Relaxed structures from a DFT study of these cases:
- an O vacancy with added 2 H near the interface of amorphous HfO2 on amorphous In2O3
- an O vacancy near the interface of amorphous HfO2 on amorphous In2O3

They can include metastable forms and reference structures, such as a clean host or a free molecule. Learned potentials proposed many of the starting structures, and made any amorphous part.

A periodic cell (H2Hf40In52O157, charge +4), relaxed in r2SCAN:
251
Lattice="11 0 0 0 11 0 0 0 26.2338" pbc="T T T"
Hf 5.705 5.242 0.235
Hf 7.777 8.206 0.216
O 5.871 9.498 0.274
In 1.901 5.59 0.395
O 9.557 7.159 0.382
O 4.014 6.295 0.504
In 9.817 0.262 0.571
O 1.164 0.797 0.626
O 10.809 4.589 0.559
O 7.696 0.988 0.711
O 2.636 3.653 1.021
In 4.376 8.207 1.202
O 2.748 9.545 1.252
In 5.751 0.339 1.434
In 0.763 2.868 1.613
O 8.737 9.547 1.578
O 3.795 1.273 1.669
O 6.744 7.46 1.836
O 9.948 1.888 1.92
In 10.809 8.54 1.884
In 7.96 2.855 1.992
O 5.643 4.583 2.087
O 1.155 6.877 2.066
In 10.163 5.664 2.348
In 2.204 0.139 2.549
O 6.129 2.014 2.654
In 4.245 3.045 2.8
O 8.376 4.75 3.02
O 0.761 4.523 3.137
O 4.307 7.316 3.2
O 0.374 10.117 3.208
In 7.574 9.09 3.267
O 5.698 10.164 3.33
In 6.388 6.064 3.368
O 9.7 7.509 3.399
O 1.35 1.837 3.462
In 2.31 6.221 3.698
In 10.233 1.151 3.984
O 8.341 2.059 3.96
O 3.428 4.427 4.216
In 6.54 1.014 4.566
In 4.314 8.923 4.582
O 4.51 2.041 4.749
O 7.078 7.618 4.664
O 2.891 10.543 4.748
O 8.251 10.498 4.675
In 1.47 3.497 4.858
O 2.357 7.883 5.029
In 8.47 3.833 5.125
O 6.455 5.125 5.224
In 1.011 9.52 5.174
O 10.465 2.921 5.362
In 9.1 7.433 5.401
O 10.795 0.214 5.791
O 1.413 5.502 5.754
In 4.996 3.78 5.897
O 9.236 5.536 6.024
O 6.935 2.673 6.072
In 3.558 0.927 6.304
O 5.696 0.04 6.409
O 10.514 8.668 6.424
O 4.729 8.136 6.507
In 8.952 10.196 6.605
O 1.975 2.409 6.689
In 6.295 6.679 6.72
In 2.899 6.681 6.851
O 7.877 8.279 7.112
In 10.943 1.82 7.196
In 10.898 5.281 7.216
O 4.533 5.393 7.253
O 4.53 2.438 7.593
In 6.6 1.562 7.757
O 2.076 8.298 7.921
O 8.595 0.683 7.984
O 10.067 3.518 7.971
H 2.637 9.118 7.95
In 5.284 9.685 7.984
O 3.362 10.636 8.076
O 1.898 5.258 8.34
O 0.347 0.086 8.45
O 7.339 5.686 8.436
In 2.949 3.45 8.537
O 10.466 6.833 8.671
In 0.207 8.856 8.682
In 8.207 7.524 9.07
H 10.792 0.3 9.213
O 5.927 8.154 9.173
O 6.178 0.173 9.405
O 6.847 2.881 9.379
O 1.538 2.269 9.589
In 8.814 3.725 9.581
O 9.355 9.271 9.65
In 2.321 0.333 9.791
In 6.01 4.84 9.765
In 0.976 5.884 10.043
In 8.266 0.154 10.143
O 4.272 3.78 10.221
O 1.302 9.671 10.442
O 10.404 4.623 10.547
In 5.358 1.83 10.712
O 9.396 1.898 10.709
O 3.263 7.199 11.116
O 7.819 7.466 11.137
In 5.285 7.966 11.098
In 0.337 2.844 11.242
O 3.572 1.027 11.356
O 7.685 4.353 11.363
O 5.612 5.949 11.516
O 0.338 7.154 11.507
O 1.724 4.653 11.69
In 9.592 8.341 11.814
O 6.844 1.111 11.982
In 3.698 5.221 12.022
In 1.882 8.494 12.025
O 8.75 10.272 12.075
In 8.237 2.683 12.513
In 7.517 6.01 12.657
O 0.901 1.481 12.827
In 10.995 5.492 12.925
O 10.181 3.615 13.025
O 5.693 8.778 12.951
In 2.936 2.156 13.118
O 4.496 3.51 13.095
O 0.125 9.043 13.302
In 6.994 10.351 13.285
O 9.357 6.844 13.401
O 3.093 9 13.583
In 10.189 10.848 13.584
O 9.157 1.543 14.066
O 3.892 5.998 14.089
O 7.127 3.352 14.234
O 1.608 3.79 14.269
O 6.539 5.98 14.477
O 3.622 0.916 14.623
Hf 0.089 2.58 14.666
O 0.691 6.344 14.72
Hf 4.476 8.011 14.714
O 8.793 9.381 14.658
Hf 5.362 4.224 14.836
In 2.174 10.386 14.836
O 6.815 0.342 15.112
O 0.431 0.486 15.232
Hf 10.384 7.952 15.172
Hf 2.367 5.424 15.487
O 6.233 8.434 15.572
Hf 7.913 2.156 15.725
O 9.626 3.553 15.73
O 1.153 8.774 15.725
O 3.577 3.808 15.935
O 3.818 9.678 16.112
Hf 4.876 0.586 16.242
O 9.12 6.449 16.209
O 5.868 2.544 16.334
O 3.341 7.122 16.268
Hf 7.099 6.802 16.401
Hf 8.035 9.972 16.502
O 9.103 0.726 16.637
O 0.864 2.432 16.653
O 5.702 5.305 16.683
O 9.912 9.088 16.94
Hf 9.339 4.709 17.333
O 1.741 5.028 17.368
Hf 2.308 8.502 17.361
Hf 0.067 0.771 17.463
O 6.253 10.722 17.479
O 3.578 1.121 17.634
O 8.01 3.185 17.572
Hf 2.549 3.093 17.671
O 7.533 8.326 17.694
O 1.401 10.326 17.944
Hf 6.217 3.966 18.042
O 0.727 7.425 18.116
O 7.611 5.609 18.256
O 4.377 3.404 18.569
O 10.592 4.457 18.806
Hf 10.094 8.593 18.94
O 8.514 10.24 18.858
O 1.451 1.632 18.992
O 10.018 1.565 19.061
Hf 6.558 9.642 19.131
O 3.16 8.993 19.204
Hf 2.884 0.112 19.399
Hf 1.22 5.797 19.355
O 5.798 7.837 19.464
O 2.098 3.858 19.645
O 3.174 6.184 19.615
O 9.038 7.222 19.893
O 4.938 10.724 19.88
Hf 0.196 2.919 20.147
O 6.111 4.462 20.104
Hf 7.129 6.396 20.222
O 10.544 9.951 20.337
Hf 8.909 0.563 20.443
Hf 4.063 3.677 20.524
Hf 4.018 7.623 20.536
O 7.191 1.794 20.621
O 0.469 7.465 20.602
O 3.657 1.696 20.79
O 7.154 10.237 21.078
O 0.27 4.922 21.201
O 1.964 10.721 21.245
O 8.411 5.138 21.314
O 9.551 2.486 21.374
Hf 5.58 0.779 21.489
O 5.484 6.604 21.556
Hf 9.891 6.539 21.845
Hf 0.874 9.094 21.785
Hf 7.447 3.484 21.855
O 1.068 2.46 22
O 3.166 4.708 22.005
O 7.809 7.581 22.02
O 2.787 8.045 22.072
O 5.354 2.87 22.16
O 9.29 0.124 22.396
O 10.034 8.512 22.669
O 4.279 10.918 22.743
Hf 2.463 1.048 22.835
Hf 8.053 9.537 22.897
Hf 1.308 4.428 23.005
O 0.654 6.466 23.219
Hf 10.238 1.765 23.283
O 6.473 4.756 23.304
Hf 6.487 6.786 23.409
O 6.805 0.323 23.581
O 8.241 2.867 23.581
Hf 4.433 4.354 23.597
O 6.193 8.821 23.686
O 0.796 0.57 23.806
O 2.963 2.795 23.836
O 9.218 6.267 23.931
O 1.209 9.017 23.869
O 4.558 6.395 23.97
Hf 2.661 7.303 24.014
O 10.812 3.616 24.079
O 2.481 5.207 24.525
Hf 5.05 10.313 24.54
Hf 10.515 7.84 24.698
O 8.662 9.011 24.803
O 3.132 0.369 24.865
O 9.331 1.164 25.02
O 3.585 8.848 25.038
Hf 7.366 1.753 25.068
In 9.329 4.617 25.212
O 4.915 3.75 25.486
O 6.862 6.616 25.506
O 5.437 1.097 25.617
O 1.324 7.351 25.641
Hf 1.832 10.042 25.637
In 3.445 2.169 25.919
O 7.673 3.736 26.21
O 10.91 9.509 26.215

A periodic cell (H2Hf40In52O157, charge +2), relaxed in r2SCAN:
251
Lattice="11 0 0 0 11 0 0 0 26.2338" pbc="T T T"
O 7.779 3.731 0.013
O 9.554 7.176 0.243
Hf 7.713 8.142 0.192
Hf 5.768 5.401 0.337
O 5.824 9.434 0.304
O 10.989 4.625 0.461
In 1.877 5.676 0.45
O 4.026 6.352 0.462
O 1.053 0.9 0.56
In 9.823 0.266 0.651
O 7.721 0.95 0.76
O 2.718 3.696 0.993
O 2.734 9.755 1.069
In 4.13 8.262 1.204
In 5.727 0.349 1.399
In 0.759 2.945 1.416
O 3.79 1.298 1.584
O 6.729 7.016 1.599
O 8.687 9.404 1.597
In 10.796 8.321 1.789
O 9.914 2.023 1.921
O 1.637 7.273 1.95
In 7.928 2.867 2.076
O 5.608 4.572 2.145
In 2.119 0.203 2.431
O 6.109 2.013 2.686
In 4.187 3.075 2.696
O 1.047 4.838 2.968
O 0.223 10.185 2.981
O 8.229 4.675 3.234
O 4.331 7.514 3.247
O 1.396 2.009 3.304
In 7.553 9.232 3.268
O 5.69 10.22 3.259
In 6.423 5.995 3.454
In 10.162 5.413 3.607
In 2.438 6.421 3.66
O 10.065 7.547 3.687
In 10.341 1.475 3.955
O 8.298 1.927 4.119
O 3.512 4.544 4.187
O 7.082 7.667 4.46
O 2.689 10.547 4.476
In 6.384 0.93 4.564
O 4.289 2.02 4.625
In 1.589 3.622 4.718
In 4.3 9.074 4.704
O 10.446 3.509 4.751
In 0.762 9.52 4.91
O 7.993 10.316 4.992
O 2.261 8.022 5.117
In 8.284 3.683 5.383
O 6.373 5.09 5.433
In 8.867 7.678 5.559
O 10.858 0.438 5.675
O 1.337 5.576 5.671
O 9.255 5.666 5.695
In 4.818 3.72 5.782
In 3.197 0.889 6.073
O 6.681 2.447 6.13
O 5.163 10.706 6.095
O 1.753 2.48 6.52
O 4.599 7.936 6.544
O 10.403 8.854 6.499
In 9.149 10.654 6.651
In 2.679 6.789 6.836
In 10.755 5.037 6.965
In 5.942 6.349 7.143
O 9.461 3.261 7.247
O 4.081 5.196 7.249
O 7.579 7.843 7.215
O 4.258 2.336 7.389
H 2.338 10.806 7.529
In 6.081 1.382 7.784
In 0.187 1.931 7.843
In 5.807 9.334 7.753
O 7.507 10.762 8.041
O 1.321 4.691 8.324
O 10.308 0.084 8.415
O 1.475 7.509 8.358
In 3.019 3.575 8.481
O 7.069 5.181 8.598
In 0.282 9.177 8.601
O 9.859 5.837 8.864
O 4.808 10.925 8.875
In 8.121 7.134 9.143
O 5.85 7.674 9.072
In 8.748 3.972 9.155
O 1.822 1.969 9.388
In 2.816 0.15 9.547
O 6.593 2.352 9.562
O 10.418 2.898 9.634
O 9.535 8.703 9.686
In 0.877 6.046 9.786
In 8.495 10.505 10.026
O 3.968 4.051 10.248
In 5.973 4.325 10.216
H 9.622 1.826 10.26
O 1.473 9.775 10.279
In 5.676 0.781 10.731
O 6.578 9.896 10.818
O 9.109 1.256 10.905
In 5.566 7.911 11.15
In 0.761 2.799 11.178
O 7.92 4.23 11.174
O 7.814 7.239 11.214
O 3.435 7.314 11.212
O 3.725 0.733 11.346
O 1.572 4.758 11.434
O 0.398 7.105 11.467
O 5.686 5.792 11.711
In 9.603 8.11 11.918
In 3.611 5.345 12.009
In 1.925 8.554 11.952
O 8.826 10.024 12.196
In 8.266 2.547 12.383
O 6.599 1.218 12.506
O 10.294 3.534 12.67
O 1.296 1.653 12.838
In 7.581 5.752 12.773
In 3.378 1.97 12.94
In 0.151 5.429 13.034
O 4.442 3.667 13.12
O 5.751 8.579 13.165
In 6.953 10.25 13.198
O 0.163 8.966 13.324
O 9.42 6.607 13.423
O 3.103 9.035 13.576
In 10.084 10.704 13.708
O 9.269 1.578 13.987
O 7.227 3.563 14.084
O 3.944 6.053 14.148
O 1.445 4.098 14.251
Hf 0.189 2.579 14.541
O 3.755 0.903 14.618
O 6.635 6.054 14.602
O 0.796 6.525 14.725
Hf 5.368 4.333 14.835
Hf 4.508 8.063 14.768
O 8.835 9.249 14.799
In 2.238 10.44 14.81
O 6.92 0.32 15.128
O 0.465 0.49 15.105
Hf 10.509 7.995 15.28
Hf 2.393 5.508 15.528
Hf 7.952 2.237 15.566
O 9.716 3.624 15.576
O 6.181 8.446 15.843
O 1.225 8.878 15.766
O 3.563 3.857 15.904
O 3.846 9.734 16.121
Hf 4.949 0.603 16.244
O 5.909 2.615 16.194
O 9.243 6.532 16.275
O 3.345 7.169 16.342
O 0.941 2.382 16.537
Hf 7.155 6.854 16.468
O 9.134 0.869 16.557
Hf 8.096 10.097 16.556
O 5.693 5.362 16.728
O 10.113 9.509 17.009
Hf 9.422 4.716 17.237
Hf 0.083 0.737 17.419
O 8.044 3.242 17.412
O 1.683 5.037 17.35
Hf 2.33 8.549 17.41
O 6.274 10.729 17.503
O 3.671 1.189 17.632
Hf 2.559 3.122 17.644
O 7.882 8.378 17.755
O 1.548 10.429 17.916
Hf 6.258 3.991 18.009
O 0.653 7.49 18.052
O 7.671 5.611 18.233
O 4.4 3.462 18.535
O 10.591 4.448 18.772
O 8.469 10.405 18.845
O 1.49 1.7 18.941
Hf 9.983 8.636 18.869
O 10.075 1.574 19.035
O 3.214 9.087 19.21
Hf 6.575 9.692 19.165
Hf 1.187 5.84 19.328
O 5.845 7.851 19.336
Hf 2.933 0.185 19.388
O 3.115 6.326 19.487
O 2.13 3.92 19.624
O 9.046 7.216 19.906
O 4.985 10.774 19.909
Hf 0.233 2.949 20.128
O 6.145 4.469 20.068
Hf 7.157 6.406 20.186
O 10.512 9.96 20.268
Hf 8.943 0.628 20.446
Hf 4.096 3.689 20.512
Hf 4.027 7.67 20.479
O 7.212 1.83 20.604
O 0.475 7.485 20.555
O 3.663 1.734 20.795
O 7.186 10.272 21.084
O 0.283 4.944 21.157
O 1.932 10.786 21.213
O 8.432 5.156 21.288
O 9.585 2.514 21.355
Hf 5.635 0.811 21.545
O 5.485 6.651 21.452
Hf 0.863 9.124 21.71
Hf 7.454 3.519 21.845
Hf 9.905 6.555 21.82
O 1.088 2.498 21.992
O 3.201 4.752 21.956
O 7.798 7.62 21.992
O 2.787 8.104 21.998
O 5.376 2.882 22.152
O 9.332 0.157 22.4
O 10.024 8.548 22.613
O 4.268 10.943 22.729
Hf 2.483 1.101 22.811
Hf 8.065 9.578 22.89
Hf 1.327 4.473 22.989
O 0.71 6.514 23.125
O 6.456 4.823 23.191
Hf 10.236 1.825 23.305
Hf 6.441 6.851 23.332
O 6.795 0.374 23.541
O 8.223 2.841 23.547
Hf 4.443 4.432 23.605
O 6.165 8.88 23.635
O 0.828 0.641 23.849
O 2.998 2.859 23.799
O 1.176 9.084 23.79
O 9.294 6.293 23.885
O 4.519 6.488 23.863
O 10.783 3.696 24.021
Hf 2.619 7.349 23.957
O 2.499 5.254 24.499
Hf 5.035 10.335 24.532
Hf 10.485 7.904 24.653
O 3.162 0.476 24.843
O 8.606 9.031 24.784
O 3.524 8.929 24.948
O 9.356 1.184 25.052
Hf 7.423 1.812 25.106
In 9.423 4.79 25.344
O 6.898 6.596 25.34
O 5.021 3.868 25.479
Hf 1.753 10.181 25.501
O 5.495 1.121 25.608
O 1.277 7.374 25.564
In 3.561 2.275 25.865
O 10.882 9.542 26.2

A periodic cell (H2Hf40In52O157, charge +2), relaxed in r2SCAN:
251
Lattice="11 0 0 0 11 0 0 0 26.2338" pbc="T T T"
Hf 7.716 8.152 0.182
Hf 5.619 5.474 0.306
O 9.53 7.17 0.254
O 5.838 9.478 0.267
O 10.981 4.597 0.41
In 1.817 5.696 0.505
O 3.915 6.429 0.511
In 9.836 0.258 0.629
O 1.066 0.861 0.569
O 7.733 0.907 0.746
O 2.717 3.691 0.99
O 2.76 9.688 1.11
In 4.281 8.299 1.325
In 5.731 0.366 1.382
In 0.757 2.931 1.408
O 3.785 1.284 1.584
O 6.549 7.166 1.617
O 8.673 9.367 1.63
In 10.722 8.329 1.834
O 9.914 2.006 1.905
In 7.938 2.865 2.034
O 1.494 7.232 2.041
O 5.598 4.603 2.093
In 2.119 0.17 2.434
O 6.113 2.032 2.655
In 4.195 3.082 2.667
O 0.999 4.749 2.906
O 0.171 10.215 3.046
O 8.241 4.682 3.165
O 5.637 10.202 3.232
O 1.371 1.96 3.304
O 4.265 7.503 3.328
In 7.488 9.204 3.276
In 6.446 5.971 3.427
In 10.166 5.386 3.613
In 2.385 6.424 3.719
O 10.035 7.52 3.734
In 10.316 1.422 3.931
O 8.281 1.941 4.091
O 3.499 4.52 4.156
O 7.076 7.627 4.467
O 2.651 10.533 4.493
In 6.368 0.93 4.553
O 4.331 2.002 4.61
In 1.581 3.603 4.656
O 10.431 3.445 4.819
In 4.241 9.041 4.785
In 0.74 9.488 4.944
O 7.944 10.366 4.951
O 2.232 8.02 5.222
In 8.26 3.647 5.381
O 6.386 5.047 5.397
O 1.266 5.592 5.534
In 8.858 7.598 5.58
O 10.786 0.467 5.741
O 9.214 5.576 5.671
In 4.809 3.711 5.773
In 3.224 0.882 6.053
O 5.115 10.679 6.111
O 6.694 2.411 6.169
O 1.812 2.51 6.45
O 10.353 8.854 6.491
O 4.563 7.912 6.611
In 9.051 10.58 6.659
In 10.751 4.978 6.929
In 2.59 6.71 6.936
In 5.95 6.336 7.12
O 4.126 5.178 7.203
O 7.536 7.871 7.179
O 4.225 2.328 7.399
O 9.58 3.17 7.411
In 0.205 1.758 7.542
H 2.26 10.906 7.53
In 6.034 1.4 7.846
In 5.714 9.334 7.797
O 7.432 10.771 8.04
O 1.526 4.979 8.098
O 10.254 0.085 8.424
In 2.978 3.592 8.467
O 1.486 7.578 8.47
O 7.104 5.157 8.597
O 9.81 6.009 8.604
In 0.248 9.169 8.642
O 4.728 10.93 8.946
In 8.102 7.168 9.116
O 5.89 7.69 9.102
O 1.583 2.034 9.306
In 8.807 3.945 9.258
In 2.728 0.269 9.572
O 6.456 2.362 9.629
O 9.457 8.787 9.657
In 0.695 5.929 9.758
O 10.711 3.994 9.948
In 8.456 10.643 9.976
H 9.968 1.569 10.165
O 3.933 4.149 10.202
In 5.954 4.369 10.2
O 1.406 9.89 10.326
O 9.037 1.71 10.386
In 5.586 0.825 10.833
O 6.596 9.975 10.858
In 0.792 2.938 11.245
O 7.888 4.293 11.216
O 7.85 7.322 11.223
O 3.517 7.419 11.224
In 5.601 7.989 11.167
O 3.618 1.004 11.337
O 0.383 7.142 11.403
O 1.679 4.857 11.582
O 5.717 5.855 11.696
In 9.637 8.237 11.85
In 1.943 8.572 11.889
In 3.662 5.436 12.009
O 9.007 10.271 12.04
In 8.328 2.634 12.394
O 6.778 1.226 12.453
O 1.185 1.648 12.822
O 10.286 3.623 12.789
In 7.609 5.857 12.761
In 3.243 2.129 13.048
In 0.179 5.513 13.026
O 4.495 3.702 13.106
O 5.812 8.654 13.182
In 7.111 10.273 13.194
O 0.192 8.995 13.292
O 9.457 6.748 13.425
O 3.119 9.045 13.549
In 10.205 10.78 13.679
O 9.286 1.602 13.981
O 7.239 3.544 14.13
O 3.974 6.091 14.159
O 1.519 4.062 14.258
O 3.733 0.941 14.612
Hf 0.177 2.641 14.582
O 6.664 6.059 14.596
O 8.797 9.368 14.644
Hf 4.536 8.105 14.748
Hf 5.406 4.337 14.832
O 0.781 6.487 14.783
In 2.255 10.429 14.801
O 6.909 0.355 15.127
O 0.517 0.541 15.138
Hf 10.466 7.998 15.201
Hf 2.435 5.521 15.539
Hf 7.955 2.231 15.588
O 9.709 3.639 15.618
O 1.206 8.867 15.73
O 6.235 8.474 15.82
O 3.591 3.858 15.904
O 3.87 9.752 16.095
Hf 4.951 0.623 16.232
O 5.918 2.62 16.223
O 9.21 6.538 16.26
O 3.366 7.201 16.341
O 9.158 0.83 16.544
Hf 7.144 6.85 16.481
Hf 8.07 10.078 16.508
O 0.931 2.449 16.576
O 5.703 5.359 16.731
O 10.028 9.336 16.891
Hf 9.412 4.735 17.268
Hf 0.106 0.798 17.417
O 8.056 3.232 17.445
O 1.755 5.066 17.376
Hf 2.293 8.549 17.391
O 6.278 10.74 17.495
O 3.667 1.182 17.63
Hf 2.583 3.138 17.657
O 7.829 8.374 17.776
O 1.508 10.43 17.894
Hf 6.267 3.988 18.02
O 0.669 7.493 18.095
O 7.672 5.611 18.249
O 4.417 3.453 18.547
O 10.62 4.464 18.771
Hf 9.949 8.627 18.829
O 8.501 10.392 18.802
O 1.499 1.699 18.944
O 10.078 1.588 19.027
Hf 6.587 9.679 19.144
O 3.177 9.066 19.202
Hf 2.93 0.17 19.384
Hf 1.216 5.843 19.357
O 5.839 7.846 19.361
O 2.142 3.909 19.637
O 3.152 6.292 19.552
O 9.064 7.206 19.898
O 4.975 10.73 19.908
Hf 0.242 2.95 20.134
O 6.146 4.474 20.083
Hf 7.155 6.409 20.209
O 10.513 9.928 20.247
Hf 8.952 0.611 20.424
Hf 4.101 3.683 20.522
Hf 4.034 7.682 20.502
O 7.213 1.81 20.584
O 0.506 7.447 20.611
O 3.678 1.716 20.778
O 7.206 10.253 21.053
O 0.294 4.927 21.172
O 1.935 10.77 21.208
O 9.589 2.497 21.341
O 8.439 5.144 21.286
Hf 5.634 0.791 21.532
O 5.487 6.657 21.495
Hf 0.862 9.111 21.718
Hf 7.462 3.498 21.83
Hf 9.913 6.54 21.826
O 1.098 2.479 21.989
O 3.207 4.737 21.977
O 7.807 7.606 21.982
O 2.795 8.08 22.033
O 5.382 2.862 22.147
O 9.338 0.135 22.373
O 10.026 8.534 22.622
O 4.267 10.933 22.723
Hf 2.481 1.077 22.817
Hf 8.064 9.567 22.877
Hf 1.331 4.457 23.01
O 6.471 4.793 23.195
O 0.674 6.479 23.184
Hf 10.243 1.796 23.286
Hf 6.488 6.816 23.358
O 6.795 0.34 23.509
O 8.226 2.8 23.521
Hf 4.454 4.407 23.607
O 6.178 8.846 23.642
O 0.827 0.611 23.833
O 3.001 2.835 23.807
O 1.173 9.055 23.803
O 9.238 6.29 23.883
O 10.771 3.667 24.001
O 4.567 6.446 23.953
Hf 2.638 7.326 23.99
O 2.502 5.24 24.51
Hf 5.042 10.321 24.523
Hf 10.486 7.883 24.662
O 8.606 9.028 24.785
O 3.154 0.441 24.858
O 3.539 8.919 24.929
O 9.366 1.14 25.024
Hf 7.44 1.785 25.094
In 9.406 4.752 25.308
O 6.91 6.565 25.39
O 4.992 3.88 25.5
Hf 1.782 10.112 25.534
O 5.497 1.134 25.58
O 1.288 7.393 25.59
In 3.545 2.254 25.864
O 7.83 3.635 26.199
O 10.883 9.52 26.225

A periodic cell (H2Hf40In52O157, charge +4), relaxed in r2SCAN:
251
Lattice="11 0 0 0 11 0 0 0 26.2338" pbc="T T T"
Hf 5.379 5.574 0.136
Hf 7.704 8.261 0.15
O 5.846 9.568 0.226
O 9.51 7.243 0.267
O 1.085 0.916 0.515
O 10.89 4.652 0.475
In 9.806 0.26 0.602
O 3.771 6.599 0.598
O 7.723 0.943 0.723
In 1.702 5.806 0.733
O 2.671 3.773 0.973
O 2.81 9.758 1.08
In 5.721 0.454 1.333
In 0.733 2.922 1.287
In 4.353 8.423 1.435
O 3.784 1.38 1.556
O 8.691 9.482 1.594
O 6.546 7.549 1.795
In 10.639 8.415 1.835
O 9.915 2.021 1.873
In 7.963 2.938 1.957
O 5.533 4.808 1.98
O 1.438 7.457 2.204
In 2.119 0.227 2.358
O 6.128 2.162 2.567
In 4.208 3.237 2.551
O 1 4.966 2.866
O 0.162 10.312 3.045
O 8.145 4.747 3.16
In 7.435 9.17 3.198
O 5.611 10.274 3.186
O 1.385 2.027 3.26
In 6.342 6.108 3.399
O 4.262 7.548 3.432
In 10.084 5.436 3.516
O 9.778 7.533 3.644
In 2.365 6.571 3.827
In 10.32 1.448 3.893
O 8.297 2.026 4.072
O 3.476 4.642 4.144
In 6.427 1.026 4.432
O 2.695 10.479 4.402
O 4.384 2.209 4.457
In 1.541 3.735 4.514
O 6.875 7.758 4.6
O 10.44 3.512 4.708
O 7.95 10.433 4.807
In 4.444 9.054 4.898
In 0.759 9.518 4.881
In 8.223 3.727 5.324
O 6.373 5.189 5.391
O 2.256 8.1 5.389
O 1.312 5.598 5.638
In 8.731 7.56 5.551
O 10.763 0.458 5.719
In 3.354 0.946 5.655
In 4.801 3.863 5.727
O 9.217 5.574 5.7
O 5.156 10.903 6.018
O 6.61 2.538 6.116
O 1.69 2.28 6.229
O 10.286 8.816 6.299
In 8.972 10.552 6.558
H 2.385 2.637 6.815
O 4.664 8.095 6.803
In 10.742 4.997 7.004
In 2.654 6.79 7.054
In 6.01 6.415 7.156
O 4.001 2.431 7.273
O 4.193 5.255 7.294
O 7.616 7.914 7.324
O 9.615 3.119 7.363
In 0.08 1.62 7.565
In 5.888 1.366 7.666
O 7.436 10.873 7.978
O 1.603 4.976 8.144
In 5.875 9.291 8.237
In 10.918 8.663 8.348
O 10.274 10.84 8.341
O 10.181 6.549 8.387
O 7.339 5.076 8.574
In 3.111 3.73 8.676
O 1.725 7.776 8.656
O 4.523 10.991 8.826
O 1.544 2.002 9.149
In 8.215 7.001 9.192
O 5.905 7.377 9.191
In 8.648 3.398 9.283
O 6.524 2.353 9.441
In 2.714 0.38 9.767
O 10.495 4.207 9.815
In 0.792 5.922 9.816
O 9.424 8.76 9.773
In 8.632 10.727 9.967
In 6.07 4.491 10.18
O 4.111 4.04 10.347
O 6.537 9.879 10.344
O 9.31 1.706 10.512
In 5.652 0.793 10.719
O 1.421 10.108 10.817
In 0.324 2.821 11.091
O 7.859 4.158 11.247
In 5.642 7.845 11.23
O 7.873 7.168 11.268
O 3.503 7.298 11.271
O 3.732 1.111 11.371
O 1.652 4.684 11.484
O 0.395 7.087 11.46
H 1.108 10.778 11.461
O 5.732 5.776 11.815
In 9.607 8.169 11.909
In 3.656 5.32 12.084
In 1.96 8.395 12.07
O 8.908 10.182 12.075
O 6.786 1.033 12.373
In 8.28 2.491 12.4
O 1.051 1.537 12.622
O 10.215 3.601 12.809
In 7.676 5.679 12.837
In 0.21 5.423 13.008
In 3.065 2.164 13.078
O 5.79 8.677 13.137
O 4.45 3.633 13.184
O 0.173 8.943 13.32
In 7.123 10.209 13.354
O 9.482 6.67 13.464
O 3.141 9.009 13.624
In 10.183 10.73 13.684
O 9.263 1.546 14
O 7.237 3.483 14.114
O 1.565 3.931 14.202
O 3.975 6.058 14.186
O 3.666 0.945 14.623
Hf 0.136 2.588 14.582
O 6.681 6.002 14.627
O 8.802 9.323 14.679
O 0.809 6.414 14.751
Hf 4.547 8.062 14.799
Hf 5.4 4.286 14.86
In 2.262 10.389 14.889
O 0.517 0.512 15.103
O 6.91 0.347 15.154
Hf 10.474 7.933 15.225
Hf 7.958 2.207 15.619
O 9.713 3.603 15.626
Hf 2.444 5.481 15.564
O 6.28 8.449 15.784
O 1.217 8.787 15.757
O 3.584 3.826 15.931
O 3.905 9.713 16.121
Hf 4.93 0.612 16.236
O 5.921 2.602 16.231
O 9.226 6.499 16.285
O 3.376 7.161 16.362
Hf 7.159 6.808 16.497
O 9.167 0.799 16.553
O 0.92 2.407 16.569
Hf 8.072 10.048 16.552
O 5.699 5.338 16.756
O 10.029 9.291 16.908
Hf 9.417 4.698 17.298
Hf 0.112 0.761 17.433
O 1.736 5.036 17.384
Hf 2.296 8.491 17.449
O 8.056 3.204 17.464
O 6.265 10.711 17.493
O 3.659 1.16 17.633
Hf 2.574 3.097 17.668
O 7.799 8.335 17.8
O 1.547 10.394 17.861
Hf 6.267 3.969 18.046
O 0.668 7.458 18.135
O 7.681 5.582 18.266
O 4.413 3.423 18.548
O 10.619 4.432 18.797
Hf 9.94 8.591 18.848
O 8.488 10.358 18.798
O 1.491 1.653 18.947
O 10.077 1.556 19.022
Hf 6.562 9.652 19.154
O 3.16 9.014 19.266
Hf 2.93 0.128 19.398
Hf 1.216 5.808 19.394
O 5.82 7.819 19.434
O 2.135 3.869 19.641
O 3.158 6.25 19.573
O 9.076 7.156 19.907
O 4.968 10.729 19.888
Hf 0.24 2.914 20.143
O 6.129 4.476 20.094
Hf 7.148 6.396 20.239
O 10.521 9.891 20.242
Hf 8.937 0.595 20.411
Hf 4.089 3.658 20.516
O 7.206 1.796 20.56
Hf 4.03 7.615 20.578
O 0.522 7.407 20.66
O 3.656 1.691 20.79
O 7.194 10.237 21.044
O 0.298 4.903 21.19
O 1.936 10.729 21.212
O 9.581 2.479 21.326
O 8.424 5.13 21.32
Hf 5.63 0.773 21.522
O 5.495 6.62 21.611
Hf 0.863 9.078 21.74
Hf 7.463 3.469 21.824
Hf 9.901 6.524 21.844
O 1.082 2.448 21.999
O 3.211 4.735 21.962
O 7.808 7.608 21.967
O 5.379 2.848 22.136
O 2.787 7.988 22.11
O 9.341 0.115 22.349
O 10.025 8.518 22.633
O 4.269 10.883 22.691
Hf 2.494 1.052 22.796
Hf 8.062 9.557 22.866
Hf 1.324 4.44 23.03
Hf 10.254 1.762 23.269
O 6.501 4.735 23.254
O 0.551 6.412 23.281
Hf 6.623 6.748 23.428
O 6.788 0.31 23.47
O 8.254 2.764 23.489
Hf 4.456 4.389 23.57
O 6.234 8.784 23.72
O 0.84 0.55 23.81
O 2.985 2.83 23.785
O 1.174 8.988 23.831
O 9.059 6.316 23.891
O 10.782 3.627 24.041
Hf 2.658 7.295 24.085
O 4.686 6.37 24.192
O 2.535 5.236 24.461
Hf 5.06 10.31 24.506
Hf 10.476 7.884 24.684
O 3.17 0.443 24.821
O 8.65 9.095 24.788
O 3.549 8.923 24.919
O 9.368 1.105 24.993
Hf 7.444 1.779 25.063
In 9.391 4.745 25.262
O 5.49 1.163 25.521
O 4.935 3.864 25.494
O 6.908 6.59 25.543
Hf 1.798 10.12 25.494
O 1.265 7.359 25.641
In 3.503 2.264 25.829
O 7.873 3.589 26.135
O 10.92 9.554 26.221
